Relaxed structures from a DFT study of these cases:
- Ge on In's site with added H near the interface of amorphous Al2O3 on amorphous In3GaZn2O8
- Ge on In's site near the interface of amorphous Al2O3 on amorphous In3GaZn2O8

They can include metastable forms and reference structures, such as a clean host or a free molecule. Learned potentials proposed many of the starting structures, and made any amorphous part.

A periodic cell (Al52Ga10GeHIn29O158Zn20, charge +2), relaxed in r2SCAN:
271
Lattice="11 0 0 0 11 0 0 0 26.1985" pbc="T T T"
O 0.349 10.125 0.205
In 8.302 3.517 0.309
O 7.516 9.462 0.251
In 2.535 3.779 0.612
O 5.574 7.116 0.629
Zn 6.892 0.214 0.85
Zn 3.553 0.401 0.777
O 9.231 5.197 1.021
Ga 5.727 5.23 1.074
In 3.495 7.471 1.107
In 9.387 9.166 1.085
O 5.946 3.195 1.174
O 1.345 7.777 1.189
O 3.843 5.23 1.438
In 0.086 6.085 1.413
Zn 0.038 2.523 1.575
O 9.175 2.283 1.717
O 3.267 9.724 1.733
O 3.272 2.096 1.932
Zn 1.329 9.753 1.953
O 1.024 4.045 2.298
O 9.396 7.541 2.421
O 5.821 0.152 2.481
O 0.847 0.864 2.538
O 8.8 10.592 2.546
Zn 8.43 5.771 2.69
In 5.292 2.172 2.834
O 6.503 5.626 2.816
O 3.935 7.312 3.186
Ga 10.294 0.193 3.426
Zn 4.057 5.231 3.426
Ga 2.295 1.61 3.475
Zn 8.821 2.809 3.507
O 0.534 6.579 3.643
O 0.182 9.515 3.615
In 4.267 9.532 3.559
O 7.124 2.052 3.981
O 9.393 4.566 4.054
Ga 10.153 7.798 4.11
In 7.234 10.754 4.146
O 3.535 0.459 4.277
O 4.671 3.595 4.271
In 0.601 4.503 4.335
Zn 2.287 7.191 4.279
O 6.11 8.985 4.276
O 10.032 1.574 4.577
In 6.345 6.929 4.566
O 1.734 2.634 4.916
O 2.601 5.354 4.858
O 8.488 7.169 5.022
O 2.864 8.822 5.2
Zn 1.098 9.592 5.351
O 8.813 10.211 5.546
In 6.298 2.982 5.668
O 6.793 5.096 5.895
O 10.794 8.169 5.917
Zn 4.317 0.557 6.026
O 6.342 0.557 6.007
In 8.921 5.083 6.079
In 3.15 3.907 6.151
O 5.004 6.991 6.206
In 9.17 1.081 6.405
O 0.061 4.904 6.362
Zn 1.116 1.688 6.558
O 4.511 2.412 6.653
O 8.116 2.994 6.774
In 8.811 8.456 6.788
O 1.083 10.748 6.865
Zn 0.352 6.644 7.061
In 3.804 8.351 7.077
Zn 5.757 5.735 7.434
O 10.53 2.074 7.586
O 4.298 10.362 7.624
O 9.283 6.51 7.705
O 2.11 2.916 7.762
O 1.737 7.846 7.893
O 7.138 8.815 7.954
In 6.431 10.804 7.982
O 4.219 4.731 8.167
Ga 0.901 9.55 8.21
O 8.419 0.478 8.351
In 4.029 2.59 8.703
In 8.038 2.551 8.829
O 6.048 1.802 8.938
O 10.173 9.24 8.877
In 0.38 3.208 9.069
O 4.32 8.054 9.219
Zn 8.518 5.699 9.277
O 6.463 5.987 9.324
O 9.321 3.97 9.689
In 6.538 8.092 9.81
O 1.8 9.752 9.845
In 3.962 10.123 9.842
Zn 2.249 7.68 9.851
O 3.306 1.094 9.965
In 9.404 0.049 10.138
In 4.582 5.317 10.174
O 6.064 10.145 10.296
O 10.857 1.503 10.374
O 1.833 3.947 10.389
Ga 10.18 8.115 10.39
O 8.536 7.255 10.546
Zn 1.512 0.582 10.595
O 0.543 6.95 10.637
O 4.595 3.299 10.738
O 8.023 1.6 10.867
Zn 5.979 1.702 10.906
O 3.226 6.669 11.232
Ga 2.955 2.878 11.575
O 9.969 9.584 11.572
In 9.254 2.839 11.924
In 1.354 5.424 11.906
O 3.79 9.307 12.013
O 2.131 1.376 12.285
O 5.2 5.746 12.274
Zn 8.467 6.311 12.255
O 10.742 4.083 12.426
Ge 4.409 7.494 12.401
O 6.087 8.18 12.423
H 6.121 5.485 12.471
Zn 5.683 10.213 12.537
O 5.417 1.124 12.624
O 7.876 4.577 12.555
O 2.807 4.183 12.86
O 10.092 1.329 13.288
Ga 10.02 9.115 13.36
O 8.776 7.707 13.491
Ga 0.906 1.436 13.624
In 2.503 9.455 13.637
O 0.681 8.377 13.749
O 3.569 7.462 13.926
O 0.819 5.707 14.001
Ga 5.93 2.004 14.128
Zn 4.059 4.733 14.1
Al 10.952 4.215 14.17
O 7.773 2.369 14.313
O 5.746 3.834 14.254
Al 7.574 4.192 14.281
In 7.074 8.281 14.535
O 6.324 10.217 14.514
O 1.398 10.936 14.551
O 0.919 2.877 14.747
O 9.492 9.969 14.889
O 9.394 4.504 14.959
Al 0.724 7.098 14.989
In 9.188 1.08 15.224
O 7.282 5.739 15.296
O 3.076 9.302 15.663
O 5.267 1.468 15.812
O 4.078 5.703 15.852
O 10.197 7.231 15.89
Al 3.677 7.58 15.88
O 5.608 7.619 15.93
Al 8.965 5.943 15.983
Al 6.144 10.929 16.14
O 1.973 6.832 16.155
O 2.991 3.454 16.334
Al 9.752 8.945 16.349
Al 1.854 10.462 16.277
Al 5.78 5.782 16.401
Al 1.255 2.622 16.534
O 8.06 8.414 16.575
O 7.788 0.349 16.706
O 10.395 2.035 16.697
Al 2.409 5.126 16.66
O 2.049 1.087 16.86
Al 4.547 2.779 16.881
O 0.316 9.66 16.928
O 0.616 4.302 17.02
O 5.763 4.1 17.174
O 5.501 9.793 17.33
Al 9.787 3.53 17.448
O 8.858 5.086 17.507
Al 6.54 8.233 17.482
O 8.043 2.802 17.829
O 3.866 7.72 17.841
O 6.61 6.364 17.95
Al 7.26 4.363 18.13
O 2.609 10.2 18.172
Al 7.895 1.133 18.305
Al 4.119 9.376 18.348
O 4.234 1.939 18.387
O 2.544 5.287 18.415
Al 2.544 1.09 18.689
Al 0.844 9.582 18.672
O 1.42 2.55 18.755
Al 2.719 6.935 18.941
Al 1.122 4.354 19.085
O 1.327 7.959 19.149
O 6.474 0.53 19.173
O 10.18 3.455 19.226
O 6.825 8.52 19.229
O 9.329 0.815 19.318
O 10.149 9.061 19.256
O 0.814 0.183 19.536
Al 10.883 1.808 19.52
O 0.026 5.712 19.475
Al 7.205 6.782 19.682
Al 5.07 1.5 19.926
O 7.493 4.707 19.87
Al 10.662 7.409 19.915
Al 9.424 5.013 20.018
O 8.914 6.785 20.031
O 4.532 9.343 20.133
Al 6.38 9.959 20.311
Al 9.464 10.31 20.266
O 3.358 0.853 20.37
O 3.44 6.763 20.531
O 5.88 2.819 20.922
O 1.855 4.281 20.866
O 5.924 6.376 20.858
O 7.968 10.181 21.096
O 0.436 1.887 21.253
Al 6.091 4.627 21.309
Al 4.817 7.747 21.3
O 5.551 0.343 21.401
Al 0.945 0.176 21.458
O 2.068 9.813 21.544
Al 3.783 10.463 21.494
Al 2.94 5.479 21.621
O 0.145 7.416 21.627
O 9.767 4.653 21.723
O 10.41 10.379 21.73
O 6.165 8.758 21.957
Al 1.379 3.076 22.071
O 4.353 4.556 22.194
Al 6.419 1.69 22.263
Al 1.694 8.145 22.398
Al 0.138 5.758 22.563
O 3.625 8.273 22.578
O 8.111 2.151 22.69
Al 7.556 9.501 22.674
O 7.147 4.778 22.814
O 1.919 6.307 22.783
Al 8.709 3.88 22.912
O 2.768 2.377 22.968
O 0.691 4.056 23.303
O 3.951 10.888 23.32
O 0.982 0.409 23.434
Al 10.462 9.987 23.439
Al 4.116 3.388 23.513
O 8.993 8.863 23.487
O 7.016 10.984 23.639
O 5.559 2.36 23.683
Al 2.619 0.853 23.883
O 0.746 8.794 23.875
O 10.101 5.95 23.973
O 5.01 6.407 24.062
Al 8.342 1.231 24.241
Al 6.55 5.712 24.231
Al 4.117 7.858 24.209
Al 5.364 10.746 24.392
Al 9.288 7.372 24.48
O 9.789 0.286 24.569
O 9.284 3.485 24.558
O 7.57 7.062 24.838
O 5.357 9.04 24.828
Al 10.985 4.056 24.902
O 3.986 3.393 25.292
Al 0.469 0.696 25.36
O 2.801 8.028 25.357
O 2.295 0.728 25.567
Al 5.659 2.587 25.609
O 6.563 4.556 25.576
Al 1.01 8.438 25.646
O 7.424 1.756 25.667
O 5.15 0.747 25.85
O 0.362 2.442 25.815
Al 6.54 8.159 25.823
O 10.246 7.827 25.882
O 1.022 5.026 25.981

A periodic cell (Al52Ga10GeHIn29O158Zn20, charge +2), relaxed in r2SCAN:
271
Lattice="11 0 0 0 11 0 0 0 26.1985" pbc="T T T"
O 0.354 10.118 0.213
In 8.284 3.516 0.324
O 7.521 9.465 0.277
In 2.539 3.761 0.622
O 5.555 7.131 0.606
Zn 6.864 0.211 0.834
Zn 3.561 0.373 0.782
O 9.256 5.194 0.981
Ga 5.737 5.251 1.042
In 3.486 7.469 1.101
In 9.388 9.146 1.117
O 5.971 3.2 1.155
O 1.339 7.77 1.184
O 3.858 5.215 1.425
In 0.11 6.065 1.418
Zn 0.026 2.491 1.599
O 9.157 2.282 1.726
O 3.281 9.701 1.75
O 3.304 2.055 1.956
Zn 1.34 9.751 1.958
O 1.03 4.03 2.28
O 5.819 0.152 2.487
O 0.843 0.842 2.546
O 9.451 7.52 2.454
O 8.856 10.55 2.609
Zn 8.478 5.742 2.666
In 5.348 2.174 2.812
O 6.546 5.626 2.759
O 3.947 7.287 3.169
Zn 4.11 5.207 3.405
Ga 10.335 0.157 3.508
Ga 2.318 1.544 3.479
Zn 8.85 2.783 3.535
In 4.3 9.469 3.577
O 0.579 6.56 3.667
O 0.262 9.496 3.675
O 7.165 1.986 4.007
O 9.443 4.554 4.027
O 6.196 8.922 4.131
Ga 10.226 7.793 4.153
In 7.262 10.719 4.159
O 4.707 3.556 4.257
In 0.643 4.472 4.33
Zn 2.328 7.153 4.294
O 3.384 0.283 4.357
In 6.458 6.907 4.536
O 10.059 1.57 4.615
O 2.658 5.32 4.825
O 1.769 2.606 4.892
O 8.583 7.192 5.077
O 3.02 8.666 5.315
Zn 1.294 9.549 5.351
O 8.824 10.241 5.616
In 6.298 2.894 5.671
O 6.864 5.014 5.691
O 6.217 0.424 5.974
O 10.909 8.19 5.98
Zn 4.219 0.43 6.1
In 3.189 3.877 6.12
In 8.962 5.086 6.054
O 5.361 7.064 6.334
O 0.089 4.88 6.355
In 9.185 1.133 6.47
Zn 1.222 1.614 6.529
O 4.488 2.316 6.633
O 8.132 3.005 6.793
In 8.895 8.491 6.854
O 1.404 10.682 6.878
Zn 0.403 6.62 7.085
In 3.922 8.145 7.212
Zn 5.932 5.54 7.339
O 10.693 1.82 7.631
O 2.11 2.944 7.72
O 9.378 6.528 7.713
O 4.321 10.165 7.791
O 4.199 4.772 7.985
O 1.862 7.786 8.018
In 6.425 10.841 7.989
O 7.331 8.942 8.159
Ga 0.982 9.522 8.195
O 8.324 0.665 8.367
In 3.99 2.678 8.69
O 10.23 9.248 8.835
O 5.909 1.76 8.937
In 7.755 2.834 8.884
In 0.387 3.154 9.033
O 6.793 4.927 9.034
Zn 8.635 5.638 9.24
O 4.822 7.519 9.337
O 9.456 3.911 9.669
O 1.829 9.75 9.877
In 3.911 10.281 9.92
O 3.187 1.224 9.992
In 4.771 5.42 9.973
Zn 2.07 7.694 10.016
In 6.631 8.322 10.011
In 9.315 0.139 10.076
Ga 10.048 8.11 10.347
O 10.805 1.501 10.448
O 1.822 3.925 10.365
O 5.962 10.296 10.362
O 8.386 7.2 10.496
Zn 1.438 0.585 10.664
O 4.601 3.417 10.679
O 0.39 6.944 10.698
O 7.944 1.702 10.858
Zn 5.944 1.79 10.932
O 3.16 6.675 11.241
Ga 2.969 2.878 11.522
O 9.773 9.579 11.507
In 9.328 2.885 11.807
In 1.378 5.385 11.902
O 5.546 5.959 12.011
O 3.705 9.331 11.967
Zn 8.036 6.286 12.226
O 2.117 1.392 12.315
Ge 4.386 7.498 12.342
O 10.863 4.001 12.44
O 6.027 8.332 12.388
H 5.413 5.136 12.536
O 5.294 1.202 12.632
O 7.979 4.46 12.555
Zn 5.574 10.302 12.59
O 2.913 4.2 12.817
O 10.04 1.39 13.314
Ga 9.916 9.058 13.294
O 8.639 7.676 13.421
Ga 0.861 1.453 13.621
In 2.441 9.45 13.618
O 0.607 8.368 13.694
O 3.599 7.503 13.9
O 0.852 5.68 14.02
Ga 5.851 2.062 14.131
O 5.656 3.912 14.1
Al 10.945 4.204 14.171
Al 7.548 4.178 14.252
Zn 3.779 4.411 14.428
O 7.658 2.384 14.45
In 7.036 8.364 14.534
O 6.267 10.288 14.527
O 1.341 10.936 14.545
O 0.939 2.884 14.761
O 9.422 9.949 14.828
O 9.397 4.484 14.974
Al 0.684 7.1 14.953
In 9.135 1.086 15.211
O 7.256 5.707 15.286
O 3.038 9.318 15.641
O 5.206 1.513 15.826
O 10.146 7.24 15.835
O 4.03 5.745 15.901
Al 3.65 7.601 15.863
O 5.591 7.639 15.916
Al 8.938 5.929 15.952
O 1.923 6.879 16.146
Al 6.104 10.982 16.157
O 3.008 3.509 16.264
Al 9.719 8.957 16.305
Al 1.823 10.484 16.261
Al 5.755 5.806 16.375
Al 1.206 2.624 16.538
O 8.029 8.45 16.569
O 7.759 0.365 16.716
O 10.368 2.048 16.693
Al 2.338 5.181 16.686
O 2.047 1.113 16.849
Al 4.529 2.8 16.919
O 0.272 9.682 16.911
O 0.62 4.32 17.014
O 5.743 4.117 17.149
O 5.465 9.817 17.325
Al 9.744 3.54 17.437
O 8.843 5.108 17.501
Al 6.513 8.254 17.474
O 8.015 2.825 17.836
O 3.84 7.74 17.839
O 6.587 6.376 17.937
Al 7.236 4.396 18.115
O 2.578 10.216 18.158
Al 7.87 1.155 18.311
Al 4.089 9.393 18.346
O 4.194 1.98 18.415
O 2.518 5.306 18.431
Al 2.512 1.097 18.695
O 1.399 2.566 18.742
Al 0.811 9.595 18.658
Al 2.703 6.958 18.95
Al 1.093 4.368 19.099
O 1.305 7.977 19.144
O 6.44 0.552 19.167
O 10.166 3.475 19.212
O 6.796 8.534 19.22
O 9.306 0.837 19.32
O 10.13 9.079 19.265
O 0.794 0.201 19.525
Al 10.86 1.825 19.517
O 0.003 5.731 19.468
Al 7.182 6.798 19.674
Al 5.044 1.515 19.944
O 7.471 4.726 19.859
Al 10.64 7.426 19.917
Al 9.401 5.032 20.007
O 8.891 6.803 20.029
O 4.508 9.355 20.13
Al 6.354 9.973 20.305
Al 9.445 10.331 20.266
O 3.33 0.857 20.375
O 3.418 6.778 20.54
O 5.869 2.829 20.93
O 1.833 4.294 20.873
O 5.905 6.388 20.854
O 7.945 10.199 21.084
O 0.424 1.901 21.247
Al 6.082 4.638 21.308
Al 4.802 7.757 21.304
O 5.531 0.355 21.398
Al 0.93 0.189 21.457
O 2.043 9.819 21.539
Al 3.76 10.464 21.497
Al 2.922 5.489 21.629
O 0.129 7.426 21.627
O 9.761 4.66 21.705
O 10.389 10.404 21.731
O 6.149 8.775 21.953
Al 1.36 3.087 22.078
O 4.338 4.565 22.194
Al 6.423 1.689 22.266
Al 1.675 8.155 22.399
Al 0.114 5.766 22.566
O 3.608 8.296 22.578
O 8.111 2.179 22.674
Al 7.541 9.526 22.666
O 7.142 4.799 22.809
O 1.897 6.316 22.79
Al 8.711 3.911 22.916
O 2.753 2.393 22.974
O 0.662 4.059 23.311
O 3.939 10.901 23.317
O 0.977 0.42 23.433
Al 10.445 10 23.438
Al 4.109 3.395 23.512
O 8.974 8.882 23.482
O 7.012 0.021 23.617
O 5.552 2.366 23.68
Al 2.611 0.866 23.887
O 10.034 5.949 23.945
O 0.728 8.804 23.873
O 5 6.431 24.038
Al 8.371 1.292 24.237
Al 6.54 5.737 24.22
Al 4.111 7.883 24.207
Al 5.363 10.77 24.374
Al 9.268 7.389 24.475
O 9.787 0.298 24.573
O 9.279 3.44 24.557
O 7.553 7.086 24.837
O 5.36 9.065 24.819
Al 10.984 4.014 24.922
O 3.984 3.389 25.294
Al 0.47 0.682 25.371
O 2.793 8.046 25.353
O 2.298 0.723 25.574
Al 5.658 2.587 25.598
O 6.56 4.577 25.56
Al 0.998 8.443 25.645
O 7.417 1.763 25.659
O 5.149 0.75 25.846
O 0.362 2.424 25.834
Al 6.533 8.183 25.823
O 10.233 7.835 25.875
O 1.028 5.01 25.97

A periodic cell (Al52Ga10GeHIn29O158Zn20, charge +2), relaxed in r2SCAN:
271
Lattice="11 0 0 0 11 0 0 0 26.1985" pbc="T T T"
O 7.519 9.482 0.244
O 0.319 10.07 0.207
In 8.245 3.527 0.385
In 2.548 3.771 0.646
O 5.547 7.157 0.641
Zn 6.919 0.244 0.82
Zn 3.576 0.372 0.774
O 9.203 5.193 1.038
Ga 5.721 5.268 1.066
In 3.469 7.473 1.108
In 9.385 9.132 1.052
O 5.956 3.211 1.171
O 1.317 7.743 1.167
O 3.841 5.236 1.442
In 0.07 6.051 1.401
Zn 0.046 2.457 1.616
O 9.18 2.263 1.72
O 3.26 9.702 1.737
O 3.277 2.07 1.932
Zn 1.325 9.724 1.951
O 1.028 4.005 2.293
O 5.834 0.15 2.45
O 9.424 7.523 2.394
O 8.823 10.56 2.536
O 0.857 0.814 2.556
Zn 8.434 5.769 2.724
In 5.303 2.163 2.821
O 6.501 5.638 2.804
O 3.925 7.302 3.185
Zn 4.082 5.227 3.435
Ga 10.297 0.135 3.459
Ga 2.307 1.576 3.481
Zn 8.847 2.783 3.519
O 0.55 6.543 3.625
O 0.207 9.473 3.622
In 4.266 9.506 3.561
O 7.14 2.036 3.959
O 9.413 4.544 4.051
Ga 10.183 7.772 4.088
In 7.245 10.745 4.118
O 3.553 0.433 4.277
O 4.686 3.577 4.263
In 0.621 4.477 4.334
Zn 2.291 7.165 4.29
O 6.119 8.978 4.259
O 10.066 1.557 4.575
In 6.359 6.927 4.561
O 1.75 2.604 4.923
O 2.614 5.326 4.856
O 8.511 7.145 4.983
O 2.862 8.804 5.205
Zn 1.103 9.571 5.375
O 8.86 10.202 5.487
In 6.318 2.952 5.657
O 6.818 5.076 5.852
O 10.813 8.129 5.905
Zn 4.336 0.539 6.024
O 6.364 0.547 5.989
In 8.943 5.053 6.078
In 3.163 3.883 6.155
O 4.983 6.954 6.166
In 9.211 1.05 6.402
O 0.085 4.886 6.357
Zn 1.118 1.671 6.573
O 4.533 2.394 6.649
In 8.841 8.438 6.738
O 8.138 2.973 6.752
O 1.004 10.729 6.884
Zn 0.366 6.62 7.077
In 3.811 8.325 7.069
Zn 5.758 5.687 7.372
O 10.527 2.11 7.591
O 4.298 10.341 7.608
O 9.299 6.492 7.694
O 2.14 2.87 7.77
O 7.118 8.8 7.793
O 1.743 7.827 7.908
In 6.45 10.809 7.969
O 4.222 4.719 8.148
Ga 0.894 9.521 8.238
O 8.461 0.436 8.337
In 4.076 2.59 8.707
In 8.116 2.522 8.804
O 6.102 1.817 8.922
O 10.176 9.189 8.916
In 0.436 3.185 9.09
O 6.502 5.961 9.22
O 4.335 8.009 9.194
Zn 8.551 5.677 9.278
In 6.561 8.076 9.643
O 9.372 3.958 9.698
O 1.838 9.749 9.84
In 3.994 10.103 9.83
Zn 2.27 7.667 9.878
O 3.379 1.096 9.992
In 4.649 5.345 10.144
In 9.428 0.016 10.154
O 6.104 10.107 10.157
O 10.905 1.458 10.356
O 1.901 3.949 10.386
Ga 10.147 8.051 10.432
O 8.462 7.247 10.529
Zn 1.577 0.58 10.603
O 4.664 3.333 10.731
O 0.57 6.944 10.671
O 8.074 1.591 10.85
Zn 6.041 1.729 10.893
O 3.307 6.646 11.249
Ga 3.022 2.887 11.575
O 9.94 9.536 11.59
In 9.3 2.897 11.868
In 1.407 5.412 11.93
O 3.762 9.306 12
O 5.62 5.941 12.133
Zn 7.907 6.351 12.217
O 2.157 1.407 12.291
O 10.896 3.985 12.427
Ge 4.453 7.496 12.435
O 6.06 8.328 12.535
O 5.419 1.151 12.599
O 7.997 4.483 12.565
Zn 5.598 10.257 12.63
H 5.509 5.127 12.685
O 2.967 4.243 12.822
O 10.065 1.38 13.3
Ga 9.948 9.008 13.358
O 8.667 7.636 13.481
Ga 0.887 1.442 13.594
In 2.456 9.424 13.619
O 0.641 8.339 13.745
O 3.567 7.459 13.932
O 0.871 5.668 14.036
Ga 5.905 2.026 14.121
O 5.681 3.881 14.088
Al 10.967 4.192 14.168
Al 7.572 4.178 14.26
O 7.708 2.38 14.427
Zn 3.812 4.399 14.458
O 1.375 10.935 14.527
In 7.074 8.39 14.573
O 6.31 10.317 14.564
O 0.973 2.872 14.738
O 9.446 9.936 14.865
O 9.422 4.477 14.984
Al 0.709 7.078 14.995
In 9.164 1.067 15.213
O 7.27 5.688 15.304
O 3.064 9.315 15.646
O 5.241 1.521 15.824
O 4.055 5.741 15.921
O 10.172 7.235 15.873
Al 3.667 7.597 15.885
O 5.61 7.641 15.931
Al 8.955 5.931 15.955
O 1.947 6.868 16.183
Al 6.13 10.992 16.19
O 3.038 3.504 16.256
Al 1.852 10.486 16.254
Al 5.776 5.811 16.393
Al 9.744 8.951 16.351
Al 1.231 2.619 16.52
O 8.051 8.445 16.602
O 7.79 0.37 16.73
O 10.396 2.048 16.674
Al 2.364 5.169 16.702
O 2.075 1.115 16.841
Al 4.559 2.8 16.921
O 0.307 9.687 16.911
O 0.649 4.315 16.988
O 5.765 4.117 17.155
O 5.483 9.819 17.341
Al 9.769 3.543 17.413
O 8.867 5.113 17.508
Al 6.525 8.253 17.492
O 8.041 2.833 17.825
O 6.603 6.377 17.949
O 3.856 7.739 17.854
Al 7.257 4.399 18.118
O 2.601 10.225 18.16
Al 7.892 1.168 18.317
O 4.22 1.985 18.416
O 2.539 5.293 18.446
Al 4.103 9.393 18.355
Al 2.538 1.106 18.694
O 1.424 2.569 18.74
Al 0.837 9.604 18.656
Al 2.71 6.953 18.957
Al 1.105 4.364 19.107
O 1.322 7.987 19.146
O 6.457 0.569 19.16
O 10.198 3.477 19.184
O 6.8 8.534 19.237
O 10.139 9.085 19.235
O 9.328 0.843 19.318
O 0.02 5.743 19.433
O 0.812 0.204 19.521
Al 10.88 1.828 19.512
Al 7.191 6.796 19.688
O 7.485 4.735 19.86
Al 10.65 7.431 19.898
Al 5.069 1.537 19.959
Al 9.416 5.035 19.965
O 8.905 6.807 20.014
O 4.514 9.364 20.136
Al 6.361 9.987 20.304
Al 9.453 10.329 20.252
O 3.341 0.88 20.377
O 3.414 6.781 20.553
O 1.823 4.303 20.891
O 5.909 6.394 20.865
O 5.885 2.842 20.954
O 7.954 10.21 21.075
O 0.434 1.899 21.242
Al 6.097 4.642 21.329
Al 4.805 7.767 21.311
O 5.547 0.374 21.387
Al 0.941 0.188 21.45
O 2.063 9.825 21.534
Al 3.777 10.492 21.485
O 9.81 4.638 21.64
Al 2.916 5.498 21.649
O 0.127 7.433 21.611
O 10.401 10.395 21.713
O 6.145 8.796 21.965
Al 1.344 3.091 22.088
O 4.335 4.58 22.211
Al 6.469 1.694 22.304
Al 1.673 8.158 22.389
Al 0.08 5.764 22.535
O 3.596 8.274 22.585
O 8.134 2.284 22.69
Al 7.528 9.579 22.67
O 7.15 4.853 22.829
O 1.857 6.305 22.804
O 2.735 2.408 23
Al 8.778 4.073 22.971
O 0.616 4.046 23.329
O 3.953 10.915 23.299
O 0.981 0.418 23.419
Al 10.427 10.007 23.422
Al 4.105 3.404 23.522
O 8.953 8.905 23.478
O 7 0.087 23.582
O 5.552 2.392 23.692
O 9.801 5.892 23.784
Al 2.615 0.854 23.877
O 0.715 8.807 23.858
O 4.967 6.433 24.087
Al 6.515 5.756 24.24
Al 4.101 7.9 24.217
Al 8.484 1.475 24.262
Al 9.211 7.381 24.426
Al 5.376 10.799 24.366
O 9.798 0.32 24.565
O 9.305 3.361 24.6
O 7.514 7.112 24.849
O 5.34 9.091 24.825
Al 0.034 3.854 24.958
O 3.971 3.397 25.306
Al 0.489 0.613 25.364
O 2.776 8.039 25.354
O 2.308 0.619 25.555
Al 5.652 2.597 25.602
O 6.554 4.598 25.582
Al 0.985 8.408 25.623
O 7.423 1.788 25.669
O 5.152 0.77 25.843
O 10.232 7.761 25.811
Al 6.506 8.206 25.832
O 0.421 2.337 25.861
O 0.977 4.957 25.972
